Relaxed structures from a DFT study of As on Al's site at the inversion domain boundary of the type IDB* on (10-10) in AlN (P63mc)

They can include metastable forms and reference structures, such as a clean host or a free molecule. Learned potentials proposed many of the starting structures, and made any amorphous part.

A guest at one site (Al167AsN168), relaxed in r2SCAN:
336
Lattice="9.3213 0 0 0 9.9579 0 0 0 37.7299" pbc="T T T"
N 0 3.001 0.844
N 3.11 3.032 0.866
N 6.21 3.033 0.866
Al 0 4.925 0.861
Al 3.114 4.931 0.862
Al 6.207 4.932 0.862
N 0 7.903 0.926
N 3.101 8.014 0.878
N 6.22 8.014 0.879
Al 3.123 9.911 0.862
Al 6.198 9.911 0.863
As 9.319 9.928 0.861
N 4.66 0.539 1.775
Al 4.66 2.439 1.765
Al 1.561 2.467 1.774
Al 7.759 2.467 1.775
N 1.561 5.49 1.779
N 4.661 5.522 1.774
N 7.761 5.49 1.779
Al 1.581 7.38 1.801
Al 4.661 7.421 1.771
Al 7.74 7.381 1.801
N 1.633 0.556 1.877
N 7.685 0.557 1.881
N 1.551 3.026 3.578
N 4.66 3.022 3.566
N 7.769 3.026 3.579
Al 1.555 4.921 3.581
Al 4.661 4.924 3.568
Al 7.766 4.921 3.581
N 1.558 7.994 3.586
N 4.661 8.005 3.572
N 7.763 7.994 3.587
Al 1.57 9.89 3.638
Al 4.66 9.908 3.578
Al 7.75 9.89 3.639
N 0 0.529 4.49
N 3.121 0.534 4.501
N 6.199 0.534 4.502
Al 0 2.43 4.469
Al 3.109 2.431 4.467
Al 6.212 2.431 4.467
N 0 5.511 4.472
N 3.11 5.511 4.472
N 6.211 5.511 4.472
Al 0 7.403 4.473
Al 3.115 7.406 4.475
Al 6.206 7.406 4.475
N 0 3.03 6.264
N 3.108 3.032 6.263
N 6.213 3.032 6.263
Al 0 4.92 6.275
Al 3.108 4.921 6.274
Al 6.213 4.921 6.274
N 0 8.01 6.266
N 3.109 8.01 6.268
N 6.212 8.01 6.268
Al 0 9.9 6.292
Al 3.114 9.9 6.294
Al 6.206 9.9 6.294
N 1.555 0.526 7.145
N 7.766 0.526 7.145
Al 1.555 2.447 7.133
Al 4.66 2.448 7.136
Al 7.766 2.447 7.133
N 1.554 5.505 7.136
N 4.661 5.505 7.139
N 7.767 5.505 7.136
Al 1.554 7.425 7.133
Al 4.66 7.423 7.138
Al 7.767 7.425 7.133
N 4.66 0.528 7.156
Al 1.554 0.631 9.024
Al 4.661 0.633 9.03
Al 7.767 0.631 9.024
N 1.554 2.55 9.012
N 4.661 2.553 9.015
N 7.767 2.55 9.012
Al 1.554 5.607 9.017
Al 4.661 5.606 9.02
Al 7.768 5.607 9.017
N 1.554 7.527 9.011
N 4.661 7.526 9.014
N 7.768 7.527 9.011
N 0 0.044 9.886
N 3.106 0.044 9.889
N 6.215 0.044 9.889
Al 0 3.134 9.875
Al 3.106 3.135 9.877
Al 6.215 3.135 9.876
N 0 5.023 9.883
N 3.106 5.023 9.885
N 6.215 5.023 9.885
Al 0 8.112 9.874
Al 3.107 8.112 9.876
Al 6.214 8.112 9.876
Al 0 0.646 11.681
Al 3.107 0.646 11.683
Al 6.215 0.646 11.683
N 0 2.543 11.673
N 3.107 2.543 11.674
N 6.215 2.543 11.674
Al 0 5.625 11.679
Al 3.107 5.625 11.68
Al 6.215 5.625 11.68
N 0 7.522 11.673
N 3.107 7.522 11.674
N 6.214 7.522 11.674
N 1.553 0.054 12.569
N 4.661 0.054 12.569
N 7.768 0.054 12.569
Al 1.553 3.132 12.568
Al 4.661 3.132 12.568
Al 7.768 3.132 12.568
N 1.553 5.033 12.567
N 4.661 5.033 12.567
N 7.768 5.033 12.567
Al 1.553 8.111 12.567
Al 4.661 8.111 12.568
Al 7.768 8.111 12.567
Al 1.553 0.646 14.362
Al 4.661 0.646 14.362
Al 7.768 0.646 14.362
N 1.554 2.545 14.36
N 4.661 2.545 14.36
N 7.768 2.545 14.36
Al 1.554 5.625 14.361
Al 4.661 5.625 14.361
Al 7.768 5.625 14.361
N 1.554 7.524 14.36
N 4.661 7.524 14.36
N 7.768 7.524 14.36
N 0 0.056 15.254
N 3.107 0.056 15.254
N 6.214 0.056 15.254
Al 0 3.136 15.255
Al 3.107 3.136 15.255
Al 6.214 3.136 15.255
N 0 5.035 15.254
N 3.107 5.035 15.253
N 6.214 5.035 15.253
Al 0 8.115 15.255
Al 3.107 8.115 15.255
Al 6.214 8.115 15.255
Al 0 0.648 17.047
Al 3.107 0.648 17.047
Al 6.214 0.648 17.047
N 0 2.548 17.046
N 3.107 2.548 17.046
N 6.214 2.548 17.046
Al 0 5.627 17.047
Al 3.107 5.627 17.047
Al 6.214 5.627 17.047
N 0 7.527 17.046
N 3.107 7.527 17.046
N 6.214 7.527 17.046
N 1.554 0.059 17.94
N 4.661 0.059 17.94
N 7.768 0.059 17.94
Al 1.554 3.139 17.941
Al 4.661 3.139 17.941
Al 7.768 3.139 17.941
N 1.554 5.038 17.94
N 4.661 5.038 17.94
N 7.768 5.038 17.94
Al 1.554 8.118 17.941
Al 4.661 8.118 17.941
Al 7.768 8.118 17.941
Al 1.554 0.651 19.733
Al 4.661 0.651 19.733
Al 7.768 0.651 19.733
N 1.554 2.55 19.732
N 4.661 2.55 19.732
N 7.768 2.55 19.732
Al 1.554 5.63 19.733
Al 4.661 5.63 19.733
Al 7.768 5.63 19.733
N 1.554 7.529 19.732
N 4.661 7.529 19.732
N 7.768 7.529 19.732
N 0 0.062 20.625
N 3.107 0.062 20.625
N 6.215 0.062 20.625
Al 0 3.142 20.627
Al 3.107 3.142 20.627
Al 6.215 3.142 20.627
N 0 5.041 20.626
N 3.107 5.041 20.626
N 6.215 5.041 20.626
Al 0 8.12 20.626
Al 3.107 8.12 20.626
Al 6.215 8.12 20.626
Al 0 0.652 22.419
Al 3.107 0.652 22.42
Al 6.215 0.652 22.42
N 0 2.553 22.418
N 3.107 2.553 22.418
N 6.215 2.553 22.418
Al 0 5.631 22.42
Al 3.107 5.631 22.421
Al 6.215 5.631 22.421
N 0 7.531 22.418
N 3.107 7.532 22.418
N 6.215 7.531 22.418
N 1.554 0.064 23.31
N 4.661 0.064 23.31
N 7.769 0.064 23.31
Al 1.554 3.147 23.308
Al 4.661 3.146 23.309
Al 7.768 3.147 23.308
N 1.554 5.043 23.312
N 4.661 5.043 23.312
N 7.768 5.043 23.312
Al 1.554 8.126 23.308
Al 4.661 8.126 23.308
Al 7.768 8.126 23.308
Al 1.553 0.659 25.109
Al 4.661 0.659 25.11
Al 7.769 0.659 25.109
N 1.554 2.548 25.102
N 4.661 2.548 25.102
N 7.769 2.548 25.102
Al 1.554 5.638 25.112
Al 4.661 5.638 25.112
Al 7.769 5.638 25.112
N 1.553 7.526 25.101
N 4.661 7.526 25.101
N 7.769 7.526 25.101
N 0 0.075 25.97
N 3.107 0.074 25.966
N 6.216 0.074 25.966
Al 0 3.136 25.97
Al 3.107 3.136 25.969
Al 6.215 3.136 25.969
N 0 5.056 25.974
N 3.107 5.056 25.973
N 6.215 5.056 25.973
Al 0 8.113 25.969
Al 3.107 8.113 25.967
Al 6.215 8.113 25.967
N 0.001 3.04 27.848
N 3.106 3.041 27.846
N 6.216 3.041 27.846
N 0.001 8.018 27.847
N 3.107 8.018 27.845
N 6.216 8.018 27.845
Al 0.001 9.939 27.85
Al 3.106 9.939 27.845
Al 6.217 9.939 27.844
Al 0.001 4.96 27.855
Al 3.107 4.96 27.853
Al 6.216 4.96 27.853
N 1.554 0.568 28.711
N 4.661 0.569 28.699
N 7.768 0.568 28.711
Al 1.554 2.457 28.711
Al 4.661 2.458 28.706
Al 7.769 2.457 28.711
N 1.554 5.547 28.721
N 4.661 5.546 28.717
N 7.768 5.547 28.721
Al 1.554 7.436 28.711
Al 4.661 7.434 28.705
Al 7.768 7.436 28.711
N 1.554 3.053 30.509
N 4.661 3.055 30.502
N 7.768 3.053 30.509
Al 1.554 4.949 30.518
Al 4.661 4.949 30.514
Al 7.769 4.949 30.518
N 1.555 8.031 30.51
N 4.661 8.028 30.502
N 7.768 8.031 30.51
Al 1.556 9.93 30.508
Al 4.661 9.925 30.487
Al 7.767 9.93 30.508
N 0.001 0.566 31.388
N 3.12 0.564 31.375
N 6.202 0.564 31.375
Al 0.001 2.465 31.404
Al 3.111 2.466 31.399
Al 6.212 2.466 31.399
N 0.001 5.545 31.41
N 3.109 5.542 31.406
N 6.214 5.542 31.406
Al 0.001 7.447 31.407
Al 3.11 7.44 31.401
Al 6.213 7.441 31.401
N 0.001 3.055 33.203
N 3.113 3.061 33.193
N 6.21 3.061 33.193
Al 0.001 4.956 33.206
Al 3.109 4.956 33.202
Al 6.214 4.956 33.202
N 0.001 8.043 33.201
N 3.116 8.028 33.196
N 6.207 8.028 33.196
Al 0.001 9.948 33.187
Al 3.132 9.928 33.16
Al 6.191 9.928 33.161
N 1.601 0.564 34.013
N 7.722 0.564 34.013
N 4.662 0.565 34.093
Al 1.56 2.459 34.09
Al 4.661 2.469 34.093
Al 7.762 2.46 34.09
N 4.661 5.543 34.109
N 1.556 5.558 34.097
N 7.767 5.558 34.097
Al 4.661 7.441 34.101
Al 1.555 7.454 34.092
Al 7.767 7.454 34.092
Al 1.568 9.949 35.804
Al 7.756 9.949 35.804
N 4.661 3.047 35.899
N 1.588 3.096 35.876
N 7.734 3.096 35.876
Al 4.661 4.95 35.899
Al 1.568 4.972 35.888
Al 7.755 4.971 35.888
N 1.554 8.037 35.9
N 4.661 8.037 35.902
N 7.769 8.037 35.901
Al 4.662 9.937 35.889
N 0.002 0.716 36.349
Al 0.001 2.498 36.704
N 3.097 0.555 36.798
N 6.226 0.555 36.799
Al 3.103 2.462 36.788
Al 6.22 2.462 36.788
N 0.001 5.534 36.801
N 3.114 5.549 36.809
N 6.209 5.549 36.809
Al 0.001 7.431 36.784
Al 3.107 7.446 36.798
Al 6.215 7.446 36.798

A guest at one site (Al167AsN168), relaxed in r2SCAN:
336
Lattice="9.3213 0 0 0 9.9579 0 0 0 37.7299" pbc="T T T"
N 0 3.041 0.863
N 3.107 3.041 0.864
N 6.214 3.041 0.864
Al 0 4.941 0.863
Al 3.107 4.941 0.863
Al 6.214 4.941 0.863
N 0 8.02 0.863
N 3.107 8.02 0.863
N 6.214 8.02 0.863
Al 0 9.92 0.864
Al 3.107 9.92 0.864
Al 6.214 9.92 0.864
N 1.554 0.552 1.759
N 4.661 0.552 1.76
N 7.768 0.552 1.759
Al 1.554 2.451 1.759
Al 4.661 2.451 1.759
Al 7.768 2.451 1.759
N 1.553 5.531 1.759
N 4.661 5.531 1.759
N 7.768 5.531 1.759
Al 1.553 7.43 1.758
Al 4.661 7.43 1.758
Al 7.768 7.43 1.758
N 1.553 3.041 3.553
N 4.661 3.042 3.553
N 7.768 3.041 3.553
Al 1.553 4.942 3.553
Al 4.661 4.943 3.553
Al 7.768 4.942 3.553
N 1.553 8.021 3.552
N 4.661 8.021 3.552
N 7.768 8.021 3.552
Al 1.554 9.922 3.554
Al 4.661 9.922 3.554
Al 7.768 9.922 3.554
N 0 0.552 4.449
N 3.107 0.552 4.449
N 6.214 0.552 4.449
Al 0 2.449 4.444
Al 3.107 2.449 4.444
Al 6.214 2.449 4.444
N 0 5.531 4.448
N 3.107 5.531 4.447
N 6.215 5.531 4.447
Al 0 7.428 4.442
Al 3.107 7.428 4.442
Al 6.215 7.428 4.442
N 0 3.048 6.24
N 3.107 3.048 6.24
N 6.214 3.048 6.24
Al 0 4.939 6.248
Al 3.107 4.938 6.247
Al 6.215 4.938 6.247
N 0 8.028 6.238
N 3.106 8.028 6.237
N 6.215 8.028 6.237
Al 0 9.918 6.25
Al 3.107 9.918 6.249
Al 6.214 9.918 6.249
N 1.554 0.543 7.114
N 4.661 0.542 7.114
N 7.768 0.543 7.114
Al 1.554 2.463 7.109
Al 4.661 2.463 7.109
Al 7.768 2.463 7.109
N 1.554 5.522 7.11
N 4.661 5.523 7.106
N 7.768 5.522 7.11
Al 1.553 7.442 7.105
Al 4.661 7.443 7.102
Al 7.768 7.442 7.105
Al 1.553 0.641 8.994
Al 4.661 0.641 8.995
Al 7.768 0.641 8.994
N 1.554 2.561 8.99
N 4.661 2.559 8.99
N 7.768 2.561 8.99
Al 1.554 5.62 8.99
Al 4.661 5.62 8.983
Al 7.768 5.62 8.99
N 1.553 7.541 8.985
N 4.661 7.542 8.981
N 7.768 7.541 8.985
Al 3.108 8.124 9.846
Al 6.213 8.124 9.846
N 0 0.055 9.864
N 3.106 0.056 9.864
N 6.215 0.056 9.864
Al 0 3.147 9.852
Al 3.108 3.144 9.854
Al 6.214 3.144 9.854
N 0 5.035 9.856
N 3.11 5.033 9.851
N 6.211 5.033 9.851
Al 0 8.121 9.85
Al 3.113 5.635 11.643
Al 6.209 5.635 11.643
N 3.109 7.534 11.643
N 6.213 7.534 11.643
Al 0 0.66 11.656
Al 3.108 0.655 11.66
Al 6.213 0.655 11.66
N 3.108 2.55 11.657
N 6.213 2.55 11.657
N 0 2.554 11.653
Al 0 5.63 11.656
N 0 7.53 11.652
N 1.567 5.036 12.524
N 4.661 5.043 12.544
N 7.754 5.036 12.524
Al 1.556 8.123 12.541
Al 4.661 8.117 12.543
Al 7.765 8.123 12.541
N 1.549 0.067 12.555
N 4.661 0.063 12.554
N 7.773 0.067 12.555
Al 1.554 3.137 12.551
Al 4.661 3.142 12.553
Al 7.768 3.137 12.551
Al 1.556 0.642 14.349
Al 7.766 0.642 14.349
Al 4.661 0.661 14.346
Al 4.661 5.626 14.341
Al 1.58 5.655 14.305
Al 7.742 5.656 14.305
N 1.584 7.541 14.324
N 4.661 7.531 14.335
N 7.738 7.541 14.324
N 1.534 2.542 14.358
N 7.787 2.542 14.358
N 4.661 2.556 14.354
N 0 5.159 15.108
N 3.107 0.07 15.246
N 6.214 0.07 15.245
Al 0 3.27 15.212
N 3.106 5.037 15.24
N 6.215 5.037 15.24
Al 3.116 8.126 15.235
Al 6.206 8.126 15.235
Al 3.095 3.137 15.251
Al 6.226 3.137 15.251
Al 0 7.967 15.254
N 0 9.89 15.251
Al 3.107 0.641 17.037
Al 6.215 0.641 17.037
As 0 0.654 17.041
N 3.087 2.539 17.05
N 6.235 2.539 17.05
N 0 3.351 17.035
Al 0 5.382 17.038
Al 3.14 5.655 17.034
Al 6.182 5.655 17.034
N 0 7.408 17.037
N 3.133 7.542 17.02
N 6.188 7.542 17.02
N 4.661 0.07 17.943
Al 4.661 3.134 17.935
N 4.661 5.028 17.936
Al 1.541 7.967 17.932
Al 7.781 7.967 17.932
Al 4.661 8.127 17.939
N 1.55 9.889 17.936
N 7.771 9.889 17.936
Al 1.578 3.27 17.95
Al 7.743 3.27 17.95
N 1.66 5.159 18.006
N 7.661 5.159 18.006
Al 1.551 0.641 19.734
Al 7.77 0.641 19.734
Al 4.661 0.66 19.736
N 1.553 2.542 19.706
N 7.768 2.542 19.706
N 4.661 2.554 19.733
Al 4.661 5.621 19.733
N 4.661 7.528 19.731
Al 1.571 5.654 19.777
Al 7.751 5.654 19.777
N 1.553 7.54 19.77
N 7.768 7.54 19.77
N 0 0.07 20.628
N 3.107 0.066 20.624
N 6.214 0.066 20.624
Al 0 3.137 20.613
Al 3.105 3.141 20.628
Al 6.216 3.141 20.628
N 0 5.036 20.637
Al 0 8.127 20.644
Al 3.112 8.122 20.636
Al 6.21 8.122 20.636
N 3.118 5.036 20.657
N 6.203 5.036 20.657
Al 0 0.655 22.427
Al 3.106 0.651 22.426
Al 6.215 0.651 22.426
N 3.106 2.549 22.422
N 6.216 2.549 22.422
N 0 2.554 22.416
Al 0 5.627 22.432
Al 3.113 5.63 22.441
Al 6.208 5.63 22.441
N 0 7.531 22.435
N 3.111 7.533 22.432
N 6.211 7.533 22.432
N 1.553 0.063 23.32
N 4.661 0.064 23.319
N 7.768 0.063 23.32
Al 1.553 3.146 23.314
Al 4.661 3.143 23.315
Al 7.769 3.146 23.314
N 1.554 5.042 23.328
N 4.661 5.04 23.338
N 7.767 5.042 23.328
Al 1.554 8.123 23.32
Al 4.661 8.125 23.323
Al 7.767 8.123 23.32
Al 1.554 0.655 25.122
Al 4.661 0.655 25.122
Al 7.768 0.655 25.122
N 1.553 2.545 25.11
N 4.661 2.544 25.112
N 7.768 2.545 25.11
Al 1.553 5.634 25.127
Al 4.661 5.634 25.132
Al 7.768 5.634 25.127
N 1.554 7.524 25.116
N 4.661 7.525 25.118
N 7.767 7.524 25.116
N 0 0.072 25.986
N 3.107 0.072 25.986
N 6.214 0.072 25.986
Al 0 3.131 25.98
Al 3.107 3.131 25.981
Al 6.215 3.131 25.981
N 0 5.051 25.989
N 3.106 5.051 25.991
N 6.215 5.051 25.991
Al 0 8.109 25.982
Al 3.107 8.11 25.984
Al 6.215 8.11 25.984
N 0 3.031 27.861
N 3.107 3.03 27.861
N 6.214 3.03 27.861
Al 0 4.951 27.868
Al 3.107 4.951 27.869
Al 6.215 4.951 27.869
N 0 8.011 27.862
N 3.107 8.012 27.863
N 6.214 8.012 27.863
Al 0 9.932 27.866
Al 3.107 9.932 27.867
Al 6.214 9.932 27.867
N 1.553 0.559 28.735
N 4.661 0.559 28.735
N 7.768 0.559 28.735
Al 1.553 2.448 28.725
Al 4.661 2.448 28.725
Al 7.768 2.448 28.725
N 1.553 5.538 28.736
N 4.661 5.538 28.736
N 7.768 5.538 28.736
Al 1.553 7.428 28.726
Al 4.661 7.428 28.726
Al 7.768 7.428 28.726
N 1.553 3.041 30.525
N 4.661 3.041 30.525
N 7.768 3.041 30.525
Al 1.553 4.938 30.532
Al 4.661 4.938 30.532
Al 7.768 4.938 30.532
N 1.553 8.02 30.526
N 4.661 8.02 30.526
N 7.768 8.02 30.526
Al 1.554 9.917 30.531
Al 4.661 9.917 30.531
Al 7.768 9.917 30.531
N 0 0.552 31.421
N 3.107 0.552 31.421
N 6.214 0.552 31.421
Al 0 2.453 31.42
Al 3.107 2.453 31.42
Al 6.214 2.453 31.42
N 0 5.531 31.422
N 3.107 5.531 31.422
N 6.214 5.531 31.422
Al 0 7.432 31.42
Al 3.107 7.432 31.42
Al 6.214 7.432 31.42
N 0 3.041 33.215
N 3.107 3.041 33.215
N 6.214 3.041 33.215
Al 0 4.941 33.216
Al 3.107 4.941 33.216
Al 6.214 4.941 33.216
N 0 8.02 33.215
N 3.107 8.02 33.215
N 6.214 8.02 33.215
Al 0 9.92 33.215
Al 3.107 9.92 33.215
Al 6.214 9.92 33.215
N 1.554 0.552 34.111
N 4.661 0.552 34.111
N 7.768 0.552 34.111
Al 1.554 2.452 34.111
Al 4.661 2.452 34.11
Al 7.768 2.452 34.111
N 1.554 5.531 34.111
N 4.661 5.531 34.111
N 7.768 5.531 34.111
Al 1.554 7.431 34.111
Al 4.661 7.431 34.11
Al 7.768 7.431 34.111
N 1.554 3.041 35.904
N 4.661 3.041 35.904
N 7.768 3.041 35.904
Al 1.554 4.941 35.904
Al 4.661 4.941 35.904
Al 7.768 4.941 35.904
N 1.554 8.02 35.904
N 4.661 8.02 35.904
N 7.768 8.02 35.904
Al 1.554 9.92 35.904
Al 4.661 9.92 35.904
Al 7.768 9.92 35.904
N 0 0.552 36.8
N 3.107 0.552 36.8
N 6.214 0.552 36.8
Al 0 2.452 36.8
Al 3.107 2.452 36.8
Al 6.214 2.452 36.8
N 0 5.531 36.8
N 3.107 5.531 36.8
N 6.214 5.531 36.8
Al 0 7.431 36.8
Al 3.107 7.431 36.8
Al 6.214 7.431 36.8

A guest at one site (Al167AsN168), relaxed in r2SCAN:
336
Lattice="9.3213 0 0 0 9.9579 0 0 0 37.7299" pbc="T T T"
N 0.001 3.04 0.861
N 3.108 3.04 0.861
N 6.215 3.04 0.861
Al 0.001 4.939 0.862
Al 3.108 4.939 0.863
Al 6.215 4.939 0.863
N 0.001 8.018 0.861
N 3.108 8.018 0.862
N 6.215 8.018 0.862
Al 0.001 9.918 0.861
Al 3.108 9.918 0.862
Al 6.215 9.918 0.862
N 1.554 0.549 1.753
N 4.662 0.549 1.753
N 7.769 0.549 1.753
Al 1.554 2.448 1.755
Al 4.662 2.448 1.756
Al 7.769 2.448 1.755
N 1.554 5.528 1.755
N 4.662 5.528 1.755
N 7.769 5.528 1.755
Al 1.554 7.427 1.756
Al 4.662 7.427 1.756
Al 7.769 7.427 1.756
N 1.554 3.037 3.547
N 4.662 3.037 3.547
N 7.77 3.037 3.547
N 1.554 8.016 3.548
N 4.662 8.016 3.548
N 7.77 8.016 3.548
Al 1.554 9.916 3.547
Al 4.662 9.917 3.548
Al 7.77 9.916 3.547
Al 1.554 4.938 3.55
Al 4.662 4.938 3.55
Al 7.769 4.938 3.55
N 0.001 0.546 4.44
N 3.107 0.546 4.436
N 6.217 0.546 4.436
Al 0.001 2.443 4.438
Al 3.107 2.443 4.436
Al 6.216 2.443 4.436
N 0.001 5.525 4.443
N 3.108 5.526 4.442
N 6.216 5.526 4.442
Al 0.001 7.422 4.439
Al 3.108 7.422 4.438
Al 6.216 7.422 4.438
N 0.001 3.042 6.232
N 3.106 3.043 6.229
N 6.218 3.043 6.229
Al 0.001 4.931 6.243
Al 3.107 4.931 6.241
Al 6.217 4.931 6.241
N 0.001 8.02 6.233
N 3.108 8.02 6.232
N 6.216 8.02 6.232
Al 0.001 9.91 6.24
Al 3.107 9.91 6.235
Al 6.217 9.91 6.235
N 1.555 0.536 7.097
N 4.662 0.541 7.083
N 7.769 0.536 7.097
Al 1.555 2.455 7.099
Al 4.662 2.46 7.091
Al 7.769 2.455 7.099
N 1.555 5.512 7.106
N 4.662 5.51 7.102
N 7.769 5.512 7.106
Al 1.555 7.432 7.102
Al 4.662 7.431 7.098
Al 7.769 7.432 7.102
Al 1.556 0.626 8.976
Al 4.662 0.63 8.955
Al 7.768 0.626 8.976
N 1.556 2.548 8.979
N 7.769 2.548 8.979
N 4.662 2.552 8.97
Al 1.555 5.607 8.987
Al 4.662 5.607 8.983
Al 7.77 5.607 8.987
N 1.555 7.526 8.981
N 4.662 7.523 8.974
N 7.769 7.526 8.98
N 0.001 0.039 9.833
N 3.121 0.04 9.821
N 6.203 0.04 9.821
Al 0.001 3.127 9.845
Al 3.111 3.134 9.838
Al 6.213 3.134 9.838
Al 0.001 8.109 9.844
Al 3.112 8.108 9.839
Al 6.212 8.108 9.839
N 0.001 5.019 9.856
N 3.11 5.021 9.852
N 6.214 5.021 9.852
Al 0.002 0.625 11.634
Al 3.133 0.645 11.607
Al 6.192 0.645 11.608
N 0.001 2.527 11.645
N 3.117 2.542 11.639
N 6.207 2.542 11.639
Al 3.109 5.616 11.649
Al 6.215 5.616 11.649
N 0.001 7.515 11.647
N 3.114 7.509 11.637
N 6.21 7.509 11.637
Al 0.001 5.617 11.653
N 1.602 0.049 12.455
N 4.662 0.047 12.536
N 7.723 0.049 12.456
Al 1.556 3.115 12.533
Al 4.662 3.128 12.543
Al 7.768 3.115 12.533
N 1.556 5.012 12.54
N 7.768 5.012 12.54
Al 1.561 8.11 12.532
Al 4.662 8.101 12.536
Al 7.763 8.11 12.532
N 4.662 5.027 12.552
Al 1.569 0.622 14.247
Al 7.756 0.622 14.248
Al 4.663 0.633 14.333
N 1.555 2.534 14.343
N 4.662 2.533 14.346
N 7.77 2.534 14.344
Al 1.568 5.599 14.332
Al 4.662 5.621 14.343
Al 7.756 5.599 14.332
N 1.589 7.474 14.32
N 4.662 7.523 14.343
N 7.735 7.474 14.32
N 0.003 9.855 14.791
Al 0.001 8.073 15.147
N 3.098 0.057 15.241
N 6.227 0.057 15.242
Al 0.001 3.139 15.227
Al 3.108 3.124 15.24
Al 6.216 3.124 15.241
N 0.001 5.035 15.244
Al 3.103 8.108 15.231
Al 6.22 8.108 15.231
N 3.115 5.021 15.252
N 6.209 5.021 15.252
As 9.32 0.642 17.034
Al 3.123 0.659 17.035
Al 6.199 0.659 17.036
Al 0.001 5.646 17.033
Al 3.115 5.639 17.035
Al 6.208 5.639 17.035
N 3.111 7.538 17.039
N 6.211 7.537 17.039
N 0 7.57 17.017
N 3.102 2.556 17.051
N 6.221 2.556 17.052
N 0.001 2.665 17.099
N 4.66 0.073 17.948
Al 4.662 3.149 17.945
N 4.661 5.048 17.947
Al 1.561 8.103 17.948
Al 4.661 8.131 17.939
Al 7.76 8.103 17.949
Al 1.582 3.189 17.975
Al 7.741 3.189 17.975
N 1.561 5.08 17.952
N 7.761 5.08 17.952
N 1.634 0.057 18.05
N 7.685 0.055 18.054
Al 4.661 0.663 19.749
N 4.661 2.565 19.745
Al 4.661 5.647 19.74
N 4.661 7.549 19.739
Al 1.571 0.681 19.81
Al 7.75 0.681 19.811
N 1.559 2.576 19.76
N 7.763 2.576 19.76
Al 1.556 5.65 19.752
Al 7.767 5.65 19.752
N 1.552 7.544 19.751
N 7.77 7.544 19.752
N 0.001 5.059 20.645
N 3.111 5.059 20.645
N 6.211 5.059 20.645
Al 0 8.138 20.647
Al 3.11 8.137 20.645
Al 6.212 8.137 20.645
N 0 0.083 20.663
N 3.122 0.078 20.674
N 6.199 0.078 20.675
Al 0.001 3.165 20.652
Al 3.116 3.161 20.653
Al 6.207 3.161 20.653
N 0 2.567 22.443
N 3.11 2.568 22.445
N 6.212 2.568 22.445
Al 0 5.646 22.442
Al 3.109 5.645 22.442
Al 6.213 5.645 22.442
N 0 7.547 22.44
N 3.108 7.545 22.439
N 6.214 7.545 22.439
Al 0 0.666 22.459
Al 3.115 0.666 22.461
Al 6.207 0.666 22.462
N 1.556 0.077 23.344
N 7.766 0.077 23.344
Al 1.555 3.16 23.334
Al 4.661 3.161 23.338
Al 7.768 3.16 23.334
N 1.554 5.056 23.334
N 4.661 5.057 23.337
N 7.768 5.056 23.334
Al 1.555 8.137 23.332
Al 4.661 8.136 23.334
Al 7.767 8.137 23.332
N 4.661 0.074 23.355
Al 1.554 0.667 25.143
Al 4.661 0.667 25.149
Al 7.768 0.667 25.143
N 1.554 2.557 25.126
N 4.661 2.557 25.13
N 7.768 2.557 25.126
Al 1.554 5.646 25.136
Al 4.661 5.646 25.138
Al 7.768 5.646 25.136
N 1.554 7.535 25.125
N 4.661 7.535 25.127
N 7.768 7.535 25.125
N 0 0.082 26.001
N 3.106 0.082 26.004
N 6.216 0.082 26.004
Al 0.001 3.142 25.994
Al 3.107 3.142 25.995
Al 6.215 3.142 25.995
N 0.001 5.061 25.997
N 3.107 5.061 25.998
N 6.215 5.061 25.998
Al 0.001 8.12 25.994
Al 3.107 8.12 25.995
Al 6.215 8.12 25.995
N 0.001 3.04 27.871
N 3.108 3.04 27.872
N 6.215 3.04 27.872
Al 0.001 4.961 27.878
Al 3.108 4.961 27.879
Al 6.215 4.961 27.879
N 0.001 8.018 27.871
N 3.108 8.018 27.873
N 6.215 8.018 27.873
Al 0.001 9.938 27.881
Al 3.107 9.938 27.882
Al 6.215 9.938 27.882
N 1.554 0.566 28.745
N 4.661 0.566 28.745
N 7.769 0.566 28.745
Al 1.554 2.456 28.735
Al 4.661 2.456 28.735
Al 7.769 2.456 28.735
N 1.554 5.545 28.744
N 4.661 5.545 28.744
N 7.769 5.545 28.744
Al 1.554 7.434 28.735
Al 4.661 7.434 28.735
Al 7.769 7.434 28.735
N 1.554 3.047 30.533
N 4.661 3.047 30.533
N 7.769 3.047 30.533
Al 1.554 4.943 30.539
Al 4.661 4.943 30.539
Al 7.769 4.943 30.539
N 1.554 8.025 30.533
N 4.661 8.025 30.533
N 7.769 8.025 30.533
Al 1.554 9.922 30.54
Al 4.661 9.922 30.54
Al 7.769 9.922 30.54
N 0.001 0.557 31.428
N 3.108 0.557 31.427
N 6.215 0.557 31.427
Al 0.001 2.457 31.427
Al 3.108 2.457 31.427
Al 6.215 2.457 31.427
N 0.001 5.536 31.427
N 3.108 5.535 31.427
N 6.215 5.535 31.427
Al 0.001 7.436 31.427
Al 3.108 7.436 31.427
Al 6.215 7.436 31.427
N 0.001 3.044 33.219
N 3.108 3.044 33.219
N 6.215 3.044 33.219
Al 0.001 4.943 33.221
Al 3.108 4.943 33.221
Al 6.215 4.943 33.221
N 0.001 8.023 33.219
N 3.108 8.023 33.219
N 6.215 8.023 33.219
Al 0.001 9.922 33.221
Al 3.108 9.922 33.221
Al 6.215 9.922 33.221
N 1.554 0.554 34.113
N 4.662 0.554 34.113
N 7.769 0.554 34.113
Al 1.554 2.454 34.114
Al 4.662 2.454 34.114
Al 7.769 2.454 34.114
N 1.554 5.533 34.113
N 4.662 5.533 34.113
N 7.769 5.533 34.113
Al 1.554 7.432 34.114
Al 4.662 7.432 34.114
Al 7.769 7.432 34.114
N 1.555 3.042 35.905
N 4.662 3.042 35.905
N 7.769 3.042 35.905
Al 1.555 4.941 35.906
Al 4.662 4.941 35.906
Al 7.769 4.941 35.906
N 1.555 8.021 35.905
N 4.662 8.021 35.905
N 7.769 8.021 35.905
Al 1.555 9.92 35.906
Al 4.662 9.92 35.906
Al 7.769 9.92 35.906
N 0.001 0.552 36.798
N 3.108 0.552 36.798
N 6.215 0.552 36.798
Al 0.001 2.451 36.8
Al 3.108 2.451 36.8
Al 6.215 2.451 36.8
N 0.001 5.531 36.799
N 3.108 5.531 36.799
N 6.215 5.531 36.799
Al 0.001 7.43 36.8
Al 3.108 7.43 36.801
Al 6.215 7.43 36.801
